Relaxed structures from a DFT study of interstitial C at the coincidence interface of Pnma NiSi(010) with Ta-terminated WC-type TaN(0001)

They can include metastable forms and reference structures, such as a clean host or a free molecule. Learned potentials proposed many of the starting structures, and made any amorphous part.

A slab (CN57Ni72Si72Ta76), relaxed in r2SCAN with the first 58 atoms held:
278
Lattice="5.1101 5.5699 0 -15.3303 11.1397 0 0 0 34.4" pbc="T T F"
N -0.074 0.085 13.691
N -1.903 2.437 13.698
N 1.021 2.714 13.693
N -3.801 4.75 13.738
N -0.84 5.051 13.725
N 2.139 5.364 13.677
N 0.242 7.666 13.691
N -10.554 9.184 13.733
N -7.588 9.476 13.725
N -4.634 9.766 13.745
N -12.416 11.509 13.699
N -9.488 11.824 13.68
N -6.497 12.125 13.7
N -11.359 14.149 13.678
N -8.415 14.457 13.674
N -8.675 6.841 13.757
N -5.695 7.109 13.754
N -2.747 7.384 13.77
N -1.7 10.045 13.775
Ta 0.819 4.392 15.137
Ta 1.862 7.042 15.098
Ta -7.904 11.197 15.1
Ta -12.706 13.131 15.128
Ta -9.766 13.466 15.105
Ta -6.839 13.784 15.136
Ta -0.34 1.745 15.156
Ta -2.147 4.115 15.248
Ta 3.726 4.629 15.182
Ta -7.13 6.185 15.24
Ta -4.139 6.348 15.224
Ta -1.116 6.737 15.195
Ta -8.928 8.512 15.241
Ta -5.986 8.781 15.188
Ta -3.072 9.076 15.245
Ta -0.087 9.301 15.15
Ta -13.846 10.562 15.159
Ta -10.824 10.837 15.226
Ta -4.951 11.445 15.183
Si 2.403 5.701 17.246
Ni -6.505 12.171 17.19
Ni 1.123 1.718 17.268
Si -0.159 3.743 17.339
Ni 0.737 7.537 17.307
Si -10.601 8.76 17.346
Si -7.922 10.109 17.319
Si -12.514 11.301 17.301
Si -9.82 14.911 17.269
Ni -1.857 2.303 17.388
Si -2.525 5.937 17.367
Si -5.017 9.732 17.426
Si -2.6 10.581 17.409
Ni -8.991 12.522 17.361
Ni -11.563 13.456 17.361
Si -5.064 4.278 17.529
Ni -9.11 6.964 17.486
Ni -4.237 7.472 17.526
Ni -6.747 7.99 17.485
Ni -1.676 8.162 17.463
Ta -0.317 1.745 6.504
Ta -5.16 3.797 6.535
Ta -2.203 4.093 6.522
Ta 0.757 4.385 6.508
Ta 3.72 4.674 6.5
Ta -7.036 6.136 6.544
Ta -4.082 6.434 6.542
Ta -1.127 6.73 6.529
Ta 1.832 7.024 6.513
Ta -8.913 8.476 6.529
Ta -5.958 8.771 6.54
Ta -3.004 9.069 6.544
Ta -13.758 10.533 6.501
Ta -10.796 10.822 6.509
Ta -7.837 11.113 6.519
Ta -4.88 11.408 6.535
Ta -12.685 13.173 6.5
Ta -9.722 13.462 6.502
Ta -6.761 13.753 6.514
N -0.048 0.083 7.969
N -1.935 2.432 7.981
N 1.026 2.723 7.971
N -3.819 4.775 8.005
N -0.861 5.069 7.99
N 2.1 5.362 7.974
N -8.652 6.82 8.007
N -5.698 7.114 8.014
N -2.743 7.412 8.011
N 0.214 7.707 7.996
N -10.532 9.165 7.986
N -7.575 9.456 7.999
N -4.619 9.752 8.011
N -1.666 10.049 8.014
N -12.418 11.513 7.971
N -9.458 11.803 7.977
N -6.498 12.096 7.99
N -11.344 14.153 7.967
N -8.382 14.444 7.972
Ta -0.329 1.746 9.38
Ta -5.173 3.797 9.415
Ta -2.214 4.091 9.402
Ta 0.746 4.385 9.385
Ta 3.705 4.677 9.376
Ta -7.054 6.139 9.427
Ta -4.097 6.434 9.424
Ta -1.139 6.729 9.409
Ta 1.821 7.023 9.388
Ta -8.934 8.484 9.41
Ta -5.976 8.777 9.42
Ta -3.021 9.071 9.427
Ta -13.776 10.539 9.378
Ta -10.817 10.83 9.387
Ta -7.858 11.123 9.395
Ta -4.899 11.416 9.414
Ta -12.701 13.177 9.376
Ta -9.742 13.469 9.376
Ta -6.782 13.762 9.39
N -0.055 0.083 10.825
N -1.933 2.433 10.835
N 1.021 2.723 10.825
N 2.099 5.359 10.825
N -10.544 9.173 10.845
N -12.426 11.514 10.828
N -9.472 11.806 10.831
N -6.507 12.104 10.843
N -11.352 14.155 10.82
N -8.392 14.45 10.824
N -3.821 4.771 10.867
N -0.863 5.066 10.851
N -8.66 6.827 10.871
N -5.705 7.114 10.878
N -2.748 7.409 10.877
N 0.211 7.704 10.851
N -7.586 9.46 10.856
N -4.627 9.754 10.873
N -1.673 10.048 10.881
Ta -0.326 1.747 12.269
Ta -5.168 3.787 12.303
Ta -2.205 4.087 12.304
Ta 0.755 4.381 12.273
Ta 3.706 4.676 12.267
Ta -7.055 6.138 12.331
Ta -4.093 6.426 12.326
Ta -1.135 6.72 12.303
Ta 1.833 7.02 12.264
Ta -8.935 8.492 12.311
Ta -5.978 8.777 12.313
Ta -3.019 9.066 12.332
Ta -13.778 10.54 12.27
Ta -10.822 10.831 12.289
Ta -7.861 11.127 12.272
Ta -4.901 11.421 12.305
Ta -12.703 13.176 12.261
Ta -9.748 13.473 12.254
Ta -6.784 13.772 12.279
Si -0.545 1.046 18.797
Ni 3.731 4.469 18.801
Si 2.021 2.974 18.874
Ni -14.123 10.649 18.91
Si -7.921 13.854 18.864
Si -3.303 3.033 19.01
Ni -1.59 4.534 19.007
Ni 0.962 5.109 18.951
Si -0.672 6.735 18.993
Ni -11.548 10.011 19.031
Si -10.631 12.144 18.974
Ni -4.06 5.284 19.214
Si -5.766 6.783 19.167
Si -8.233 8.354 19.191
Si -3.164 8.534 19.223
Ni -6.532 10.006 19.181
Si -5.616 12.193 19.241
Ni -1.457 10.088 19.286
Ni -8.996 10.613 19.262
Ni -3.972 10.695 19.327
Ni 1.032 1.645 20.533
Ni -1.582 2.321 20.508
Si 2.674 5.699 20.499
Ni -11.698 13.498 20.529
Si -10.001 14.989 20.543
Si 0.103 3.817 20.587
Si -12.573 11.306 20.611
Ni 0.976 7.247 20.672
Ni -9.121 12.813 20.686
Si -4.975 3.892 20.848
Si -2.417 5.785 20.776
Ni -1.552 7.948 20.824
Si -10.053 9.387 20.789
Ni -6.618 13.472 20.821
Si -7.482 5.757 20.941
Ni -9.187 7.226 20.936
Ni -4.115 7.274 20.908
Si -4.989 9.452 20.924
Si -7.448 11.268 20.856
Ni -6.647 7.929 20.951
Si -0.594 1.054 22.172
Si 1.991 2.913 22.186
Ni 3.664 4.44 22.174
Ni 1.102 5.101 22.24
Ni -14.217 10.716 22.243
Si -3.123 2.931 22.309
Ni -1.441 4.438 22.317
Si -10.795 12.248 22.275
Si -0.568 6.628 22.396
Ni -11.668 10.051 22.366
Ni -9.114 10.72 22.416
Si -8.246 14.121 22.353
Ni -3.994 5.137 22.496
Si -5.701 12.216 22.548
Si -5.677 6.664 22.615
Si -8.219 8.534 22.579
Si -3.12 8.539 22.55
Ni -6.542 10.039 22.61
Ni -1.43 10.041 22.582
Ni -3.996 10.71 22.587
Ni 1.013 1.663 23.873
Ni -1.51 2.3 23.869
Si 0.174 3.811 23.918
Si 2.694 5.628 23.892
Ni -11.799 13.52 23.902
Si -10.117 15.049 23.912
Ni 1.071 7.191 23.976
Si -12.604 11.335 23.983
Ni -9.231 12.869 23.984
Si -2.354 5.712 24.077
Ni -1.459 7.894 24.133
Si -10.125 9.46 24.076
Ni -6.691 13.545 24.137
Si -4.888 3.842 24.188
Ni -4.024 7.246 24.219
Ni -9.21 7.258 24.188
Si -7.557 11.346 24.196
Si -7.504 5.717 24.303
Ni -6.625 7.915 24.324
Si -4.967 9.461 24.302
Si -0.672 0.991 25.468
Ni -14.229 10.759 25.526
Si -2.936 2.825 25.595
Ni -1.33 4.423 25.596
Ni 3.595 4.388 25.573
Ni 1.149 4.986 25.577
Si -10.762 12.429 25.631
Si 1.898 2.743 25.748
Si -0.414 6.563 25.733
Ni -9.206 10.742 25.669
Si -8.364 14.214 25.656
Si -8.348 8.619 25.845
Si -2.999 8.589 25.8
Ni -11.733 10.18 25.792
Ni -3.87 5.034 25.892
Si -5.576 6.551 25.889
Ni -1.265 10.003 25.926
Ni -6.631 10.123 25.913
Ni -4.025 10.758 25.888
Si -5.755 12.32 25.857
Ni 1.392 7.022 27.203
Ni -6.649 7.965 27.222
Ni 0.642 1.347 27.274
Ni -3.967 7.284 27.297
Ni -1.356 7.772 27.31
Si -12.636 11.652 27.32
Ni -7.011 13.607 27.32
Ni -11.63 13.773 27.304
Si 0.03 3.611 27.394
Si -2.241 5.775 27.424
Si -10.209 9.361 27.421
Si -4.725 3.534 27.491
Ni -9.228 7.338 27.451
Si -10.379 15.838 27.485
Si 2.278 4.782 27.607
Si -4.998 9.373 27.643
Si -8.092 11.495 27.593
Ni -2.422 3.586 27.7
Ni -10.383 11.594 27.729
Si -7.373 5.991 27.779
Si -1.552 1.462 27.854
Ni -2.805 9.49 27.93
Si -9.329 13.659 27.899
Ni -5.943 11.376 27.974
C -4.053 11.028 28.136

A slab (CN57Ni72Si72Ta76), relaxed in r2SCAN with the first 58 atoms held:
278
Lattice="5.1101 5.5699 0 -15.3303 11.1397 0 0 0 34.4" pbc="T T F"
N -0.074 0.085 13.691
N -1.903 2.437 13.698
N 1.021 2.714 13.693
N -3.801 4.75 13.738
N -0.84 5.051 13.725
N 2.139 5.364 13.677
N 0.242 7.666 13.691
N -10.554 9.184 13.733
N -7.588 9.476 13.725
N -4.634 9.766 13.745
N -12.416 11.509 13.699
N -9.488 11.824 13.68
N -6.497 12.125 13.7
N -11.359 14.149 13.678
N -8.415 14.457 13.674
N -8.675 6.841 13.757
N -5.695 7.109 13.754
N -2.747 7.384 13.77
N -1.7 10.045 13.775
Ta 0.819 4.392 15.137
Ta 1.862 7.042 15.098
Ta -7.904 11.197 15.1
Ta -12.706 13.131 15.128
Ta -9.766 13.466 15.105
Ta -6.839 13.784 15.136
Ta -0.34 1.745 15.156
Ta -2.147 4.115 15.248
Ta 3.726 4.629 15.182
Ta -7.13 6.185 15.24
Ta -4.139 6.348 15.224
Ta -1.116 6.737 15.195
Ta -8.928 8.512 15.241
Ta -5.986 8.781 15.188
Ta -3.072 9.076 15.245
Ta -0.087 9.301 15.15
Ta -13.846 10.562 15.159
Ta -10.824 10.837 15.226
Ta -4.951 11.445 15.183
Si 2.403 5.701 17.246
Ni -6.505 12.171 17.19
Ni 1.123 1.718 17.268
Si -0.159 3.743 17.339
Ni 0.737 7.537 17.307
Si -10.601 8.76 17.346
Si -7.922 10.109 17.319
Si -12.514 11.301 17.301
Si -9.82 14.911 17.269
Ni -1.857 2.303 17.388
Si -2.525 5.937 17.367
Si -5.017 9.732 17.426
Si -2.6 10.581 17.409
Ni -8.991 12.522 17.361
Ni -11.563 13.456 17.361
Si -5.064 4.278 17.529
Ni -9.11 6.964 17.486
Ni -4.237 7.472 17.526
Ni -6.747 7.99 17.485
Ni -1.676 8.162 17.463
Ta -0.317 1.745 6.504
Ta -5.16 3.797 6.535
Ta -2.203 4.093 6.522
Ta 0.757 4.385 6.508
Ta 3.72 4.674 6.5
Ta -7.036 6.135 6.544
Ta -4.082 6.433 6.542
Ta -1.127 6.73 6.529
Ta 1.832 7.024 6.513
Ta -8.913 8.476 6.529
Ta -5.958 8.771 6.54
Ta -3.004 9.069 6.544
Ta -13.758 10.533 6.501
Ta -10.797 10.822 6.509
Ta -7.837 11.113 6.519
Ta -4.88 11.408 6.534
Ta -12.685 13.173 6.5
Ta -9.722 13.462 6.502
Ta -6.761 13.753 6.514
N -0.048 0.083 7.968
N -1.935 2.432 7.981
N 1.026 2.723 7.971
N -3.819 4.775 8.005
N -0.861 5.069 7.99
N 2.1 5.362 7.974
N -8.652 6.82 8.007
N -5.698 7.114 8.014
N -2.743 7.412 8.011
N 0.214 7.707 7.996
N -10.532 9.165 7.986
N -7.575 9.456 7.999
N -4.619 9.752 8.011
N -1.666 10.049 8.014
N -12.418 11.513 7.97
N -9.458 11.803 7.977
N -6.498 12.096 7.99
N -11.344 14.153 7.967
N -8.382 14.444 7.972
Ta -0.329 1.746 9.38
Ta -5.173 3.797 9.415
Ta -2.214 4.091 9.402
Ta 0.746 4.385 9.384
Ta 3.705 4.677 9.376
Ta -7.054 6.139 9.427
Ta -4.097 6.434 9.424
Ta -1.139 6.729 9.409
Ta 1.821 7.023 9.388
Ta -8.934 8.484 9.41
Ta -5.976 8.777 9.42
Ta -3.021 9.071 9.427
Ta -13.776 10.539 9.378
Ta -10.817 10.83 9.387
Ta -7.858 11.123 9.395
Ta -4.899 11.416 9.414
Ta -12.701 13.177 9.376
Ta -9.741 13.469 9.376
Ta -6.782 13.762 9.39
N -0.055 0.083 10.824
N -1.933 2.433 10.835
N 1.022 2.723 10.825
N 2.1 5.359 10.825
N -10.544 9.173 10.845
N -12.426 11.514 10.828
N -9.472 11.806 10.831
N -6.507 12.104 10.843
N -11.352 14.155 10.82
N -8.392 14.45 10.824
N -3.821 4.771 10.867
N -0.863 5.066 10.851
N -8.66 6.827 10.871
N -5.705 7.114 10.878
N -2.748 7.409 10.877
N 0.211 7.704 10.851
N -7.586 9.46 10.856
N -4.627 9.754 10.873
N -1.673 10.047 10.881
Ta -0.326 1.746 12.269
Ta -5.168 3.787 12.303
Ta -2.205 4.087 12.304
Ta 0.755 4.381 12.273
Ta 3.706 4.676 12.266
Ta -7.055 6.138 12.331
Ta -4.093 6.426 12.326
Ta -1.135 6.72 12.303
Ta 1.833 7.02 12.264
Ta -8.935 8.492 12.311
Ta -5.978 8.777 12.313
Ta -3.019 9.065 12.332
Ta -13.778 10.54 12.27
Ta -10.822 10.831 12.289
Ta -7.861 11.127 12.272
Ta -4.901 11.421 12.305
Ta -12.703 13.177 12.261
Ta -9.748 13.473 12.253
Ta -6.784 13.772 12.279
Si -0.543 1.052 18.808
Ni 3.73 4.472 18.803
Si 2.025 2.967 18.881
Ni -14.126 10.651 18.916
Si -7.933 13.861 18.867
Si -3.293 3.027 19.01
Ni -1.582 4.529 19.009
Ni 0.974 5.103 18.956
Si -0.661 6.724 18.985
Ni -11.555 10.015 19.03
Si -10.637 12.149 18.979
Ni -4.053 5.28 19.209
Si -5.769 6.775 19.162
Si -8.241 8.353 19.188
Si -3.168 8.536 19.219
Ni -6.54 10.005 19.185
Si -5.627 12.193 19.242
Ni -1.458 10.084 19.287
Ni -9.005 10.611 19.264
Ni -3.982 10.693 19.317
Ni -1.572 2.321 20.526
Si 2.685 5.695 20.512
Ni -11.698 13.503 20.545
Ni 1.037 1.65 20.553
Si 0.114 3.821 20.6
Si -12.575 11.308 20.62
Si -10.006 15.002 20.559
Ni 0.988 7.241 20.671
Ni -9.131 12.82 20.69
Si -4.954 3.877 20.833
Si -2.406 5.781 20.772
Ni -1.542 7.94 20.801
Si -10.072 9.385 20.784
Ni -6.633 13.472 20.822
Si -7.5 5.758 20.926
Ni -9.203 7.222 20.933
Ni -4.114 7.263 20.892
Ni -6.657 7.925 20.945
Si -4.996 9.443 20.916
Si -7.461 11.269 20.855
Si -0.583 1.065 22.198
Si 2 2.92 22.213
Ni 3.67 4.451 22.205
Si -3.115 2.918 22.324
Ni -1.431 4.438 22.32
Ni 1.112 5.109 22.258
Ni -14.213 10.723 22.266
Si -10.8 12.261 22.293
Si -0.55 6.641 22.395
Ni -11.678 10.056 22.378
Ni -9.13 10.719 22.403
Si -8.253 14.124 22.363
Ni -3.984 5.126 22.481
Si -3.117 8.53 22.517
Ni -1.426 10.019 22.525
Si -5.714 12.207 22.541
Si -5.684 6.631 22.578
Si -8.244 8.53 22.567
Ni -6.555 10.028 22.603
Ni -4.009 10.693 22.585
Ni 1.025 1.683 23.91
Ni -1.497 2.316 23.89
Si 0.183 3.838 23.945
Si 2.699 5.645 23.923
Ni -11.787 13.53 23.94
Si -10.11 15.066 23.949
Ni 1.073 7.207 24.02
Si -12.595 11.342 24.011
Ni -9.234 12.879 23.997
Si -2.328 5.724 24.058
Ni -1.465 7.904 24.112
Si -10.144 9.468 24.074
Ni -6.692 13.527 24.149
Si -4.884 3.835 24.165
Ni -9.228 7.222 24.177
Ni -4.027 7.219 24.164
Si -7.584 11.343 24.169
Si -7.532 5.668 24.266
Ni -6.648 7.885 24.257
Si -4.961 9.425 24.293
Si -0.659 1.006 25.5
Si -2.912 2.861 25.622
Ni 3.59 4.409 25.621
Ni -1.312 4.484 25.609
Ni 1.136 5.05 25.615
Ni -14.213 10.774 25.564
Ni -9.2 10.736 25.683
Si -10.733 12.44 25.666
Si -8.335 14.218 25.685
Si 1.899 2.785 25.774
Ni -3.847 5.038 25.842
Si -5.597 6.491 25.773
Si -0.432 6.655 25.798
Si -3.04 8.501 25.804
Si -8.39 8.62 25.766
Ni -6.658 10.052 25.822
Ni -11.712 10.179 25.814
Si -5.744 12.22 25.815
Ni -1.309 9.958 25.853
Ni -4.022 10.687 25.948
Ni -6.765 7.83 27.083
Ni 0.677 1.392 27.303
Ni -4.095 7.196 27.258
Ni 1.342 7.166 27.277
Ni -9.226 7.297 27.334
Si -12.604 11.651 27.337
Ni -6.883 13.544 27.294
Ni -11.624 13.763 27.326
Si 0.069 3.676 27.412
Si -2.255 5.871 27.405
Ni -1.337 7.885 27.412
Si -10.152 9.359 27.472
Si -10.362 15.857 27.517
Si 2.289 4.9 27.622
Si -5.223 9.235 27.568
Si -8.026 11.474 27.589
Ni -2.366 3.681 27.721
Si -4.646 3.772 27.699
Si -7.316 5.816 27.669
Si -1.549 1.546 27.82
Ni -10.331 11.597 27.752
Ni -3.111 9.408 27.938
Ni -5.878 11.283 27.882
Si -9.278 13.656 27.864
C -1.237 9.799 28.1

A slab (CN57Ni72Si72Ta76), relaxed in r2SCAN with the first 58 atoms held:
278
Lattice="5.1101 5.5699 0 -15.3303 11.1397 0 0 0 34.4" pbc="T T F"
N -0.074 0.085 13.691
N -1.903 2.437 13.698
N 1.021 2.714 13.693
N -3.801 4.75 13.738
N -0.84 5.051 13.725
N 2.139 5.364 13.677
N 0.242 7.666 13.691
N -10.554 9.184 13.733
N -7.588 9.476 13.725
N -4.634 9.766 13.745
N -12.416 11.509 13.699
N -9.488 11.824 13.68
N -6.497 12.125 13.7
N -11.359 14.149 13.678
N -8.415 14.457 13.674
N -8.675 6.841 13.757
N -5.695 7.109 13.754
N -2.747 7.384 13.77
N -1.7 10.045 13.775
Ta 0.819 4.392 15.137
Ta 1.862 7.042 15.098
Ta -7.904 11.197 15.1
Ta -12.706 13.131 15.128
Ta -9.766 13.466 15.105
Ta -6.839 13.784 15.136
Ta -0.34 1.745 15.156
Ta -2.147 4.115 15.248
Ta 3.726 4.629 15.182
Ta -7.13 6.185 15.24
Ta -4.139 6.348 15.224
Ta -1.116 6.737 15.195
Ta -8.928 8.512 15.241
Ta -5.986 8.781 15.188
Ta -3.072 9.076 15.245
Ta -0.087 9.301 15.15
Ta -13.846 10.562 15.159
Ta -10.824 10.837 15.226
Ta -4.951 11.445 15.183
Si 2.403 5.701 17.246
Ni -6.505 12.171 17.19
Ni 1.123 1.718 17.268
Si -0.159 3.743 17.339
Ni 0.737 7.537 17.307
Si -10.601 8.76 17.346
Si -7.922 10.109 17.319
Si -12.514 11.301 17.301
Si -9.82 14.911 17.269
Ni -1.857 2.303 17.388
Si -2.525 5.937 17.367
Si -5.017 9.732 17.426
Si -2.6 10.581 17.409
Ni -8.991 12.522 17.361
Ni -11.563 13.456 17.361
Si -5.064 4.278 17.529
Ni -9.11 6.964 17.486
Ni -4.237 7.472 17.526
Ni -6.747 7.99 17.485
Ni -1.676 8.162 17.463
Ta -0.317 1.745 6.504
Ta -5.16 3.797 6.535
Ta -2.203 4.093 6.522
Ta 0.757 4.385 6.508
Ta 3.72 4.674 6.5
Ta -7.036 6.136 6.544
Ta -4.082 6.434 6.542
Ta -1.127 6.73 6.529
Ta 1.832 7.024 6.513
Ta -8.913 8.476 6.529
Ta -5.958 8.771 6.54
Ta -3.004 9.069 6.544
Ta -13.758 10.533 6.501
Ta -10.796 10.822 6.509
Ta -7.837 11.114 6.519
Ta -4.88 11.408 6.535
Ta -12.685 13.173 6.5
Ta -9.722 13.462 6.502
Ta -6.761 13.753 6.514
N -0.048 0.083 7.969
N -1.935 2.432 7.981
N 1.026 2.723 7.971
N -3.819 4.775 8.005
N -0.861 5.07 7.99
N 2.1 5.362 7.974
N -8.652 6.82 8.007
N -5.698 7.114 8.014
N -2.743 7.412 8.011
N 0.214 7.707 7.996
N -10.532 9.165 7.986
N -7.575 9.456 7.999
N -4.619 9.752 8.011
N -1.666 10.049 8.014
N -12.418 11.513 7.971
N -9.458 11.803 7.977
N -6.498 12.096 7.99
N -11.344 14.153 7.967
N -8.382 14.444 7.972
Ta -0.329 1.746 9.38
Ta -5.173 3.797 9.415
Ta -2.214 4.091 9.402
Ta 0.746 4.385 9.385
Ta 3.705 4.677 9.376
Ta -7.054 6.139 9.427
Ta -4.097 6.434 9.424
Ta -1.139 6.729 9.409
Ta 1.821 7.023 9.388
Ta -8.934 8.484 9.41
Ta -5.976 8.777 9.42
Ta -3.021 9.071 9.427
Ta -13.776 10.539 9.378
Ta -10.817 10.83 9.387
Ta -7.858 11.123 9.395
Ta -4.899 11.416 9.414
Ta -12.701 13.177 9.376
Ta -9.742 13.469 9.376
Ta -6.782 13.762 9.39
N -0.055 0.083 10.825
N -1.933 2.433 10.835
N 1.021 2.723 10.825
N 2.1 5.359 10.825
N -10.543 9.173 10.845
N -12.426 11.514 10.828
N -9.472 11.806 10.831
N -6.507 12.104 10.843
N -11.352 14.155 10.82
N -8.392 14.45 10.824
N -3.821 4.771 10.867
N -0.863 5.066 10.851
N -8.66 6.827 10.871
N -5.705 7.114 10.878
N -2.748 7.409 10.877
N 0.211 7.704 10.851
N -7.586 9.46 10.856
N -4.627 9.754 10.873
N -1.673 10.047 10.881
Ta -0.326 1.746 12.269
Ta -5.168 3.787 12.303
Ta -2.205 4.087 12.304
Ta 0.755 4.381 12.273
Ta 3.706 4.676 12.266
Ta -7.055 6.138 12.331
Ta -4.093 6.426 12.326
Ta -1.135 6.72 12.303
Ta 1.833 7.02 12.264
Ta -8.935 8.492 12.311
Ta -5.978 8.777 12.313
Ta -3.019 9.066 12.332
Ta -13.778 10.54 12.27
Ta -10.822 10.831 12.289
Ta -7.861 11.127 12.272
Ta -4.901 11.421 12.305
Ta -12.703 13.177 12.261
Ta -9.748 13.473 12.254
Ta -6.784 13.772 12.279
Si -0.547 1.057 18.81
Ni 3.727 4.476 18.801
Si 2.024 2.972 18.877
Ni -14.129 10.656 18.911
Si -7.929 13.861 18.859
Si -3.297 3.021 19.017
Ni -1.586 4.531 19.005
Ni 0.97 5.107 18.963
Si -0.663 6.731 18.994
Ni -11.556 10.014 19.028
Si -10.638 12.148 18.975
Ni -4.056 5.275 19.219
Si -5.77 6.771 19.161
Si -8.238 8.35 19.188
Si -3.158 8.53 19.222
Ni -6.537 9.999 19.183
Si -5.621 12.186 19.239
Ni -1.455 10.081 19.284
Ni -9.006 10.609 19.256
Ni -3.975 10.688 19.324
Ni 1.035 1.655 20.545
Ni -1.576 2.326 20.535
Si 2.679 5.699 20.514
Ni -11.699 13.505 20.538
Si -10.006 15.001 20.549
Si 0.104 3.828 20.608
Si -12.577 11.313 20.611
Ni 0.983 7.247 20.694
Ni -9.129 12.82 20.676
Si -4.969 3.88 20.845
Si -2.397 5.78 20.775
Ni -1.543 7.94 20.825
Si -10.066 9.378 20.775
Si -7.461 11.27 20.841
Ni -6.631 13.471 20.812
Si -7.491 5.741 20.94
Ni -9.196 7.214 20.93
Ni -4.109 7.263 20.891
Ni -6.653 7.917 20.943
Si -4.991 9.436 20.916
Si -0.582 1.064 22.195
Si 1.998 2.924 22.206
Ni 3.672 4.449 22.195
Si -3.114 2.937 22.333
Ni -1.435 4.451 22.345
Ni 1.109 5.112 22.263
Ni -14.211 10.724 22.253
Si -10.796 12.259 22.279
Si -8.255 14.124 22.348
Si -0.561 6.651 22.438
Ni -11.675 10.055 22.359
Ni -9.128 10.719 22.388
Ni -3.986 5.133 22.471
Si -3.109 8.515 22.54
Si -5.712 12.201 22.527
Si -5.685 6.633 22.579
Si -8.249 8.534 22.556
Ni -6.558 10.025 22.586
Ni -1.43 10.018 22.582
Ni -4.007 10.692 22.588
Ni 1.029 1.676 23.9
Ni -1.494 2.311 23.894
Si 0.185 3.826 23.945
Si 2.719 5.642 23.916
Ni -11.783 13.525 23.926
Si -10.102 15.059 23.931
Ni 1.096 7.215 24.014
Si -12.593 11.341 23.988
Ni -9.231 12.875 23.987
Si -2.351 5.713 24.096
Si -10.143 9.475 24.065
Si -7.588 11.338 24.15
Ni -6.694 13.533 24.112
Si -4.888 3.859 24.193
Ni -9.236 7.238 24.172
Ni -4.044 7.213 24.17
Ni -6.657 7.892 24.248
Ni -1.465 7.907 24.201
Si -7.53 5.698 24.284
Si -4.962 9.398 24.258
Si -0.648 1.002 25.497
Ni -14.205 10.759 25.541
Si -2.909 2.891 25.637
Ni 3.618 4.397 25.613
Ni -1.289 4.463 25.632
Ni 1.181 5.015 25.599
Si -0.388 6.575 25.739
Ni -9.201 10.746 25.679
Si -10.729 12.448 25.659
Si -8.316 14.203 25.679
Si 1.925 2.763 25.763
Ni -3.865 5.076 25.822
Si -3.093 8.484 25.848
Si -8.377 8.634 25.768
Ni -6.637 10.051 25.796
Ni -11.714 10.18 25.776
Si -5.791 12.222 25.783
Si -5.612 6.584 25.87
Ni -1.362 10.004 25.92
Ni -4.068 10.696 25.904
Ni 1.365 7.143 27.236
Ni -6.79 7.939 27.193
Ni 0.716 1.366 27.295
Ni -9.347 7.369 27.304
Ni -1.315 7.843 27.28
Si -12.57 11.628 27.338
Ni -6.864 13.522 27.31
Ni -11.614 13.765 27.328
Si 0.112 3.637 27.414
Ni -4.002 7.119 27.43
Si -7.591 5.941 27.494
Si -5.053 9.185 27.535
Si -10.197 9.426 27.488
Si -10.325 15.844 27.505
Si -4.75 3.706 27.573
Si 2.31 4.87 27.618
Si -2.075 5.833 27.638
Si -8.011 11.456 27.588
Si -1.52 1.508 27.799
Ni -2.277 3.633 27.785
Ni -10.305 11.639 27.763
Ni -2.928 9.457 27.933
Ni -5.859 11.209 27.85
Si -9.244 13.67 27.871
C -3.765 5.181 27.992
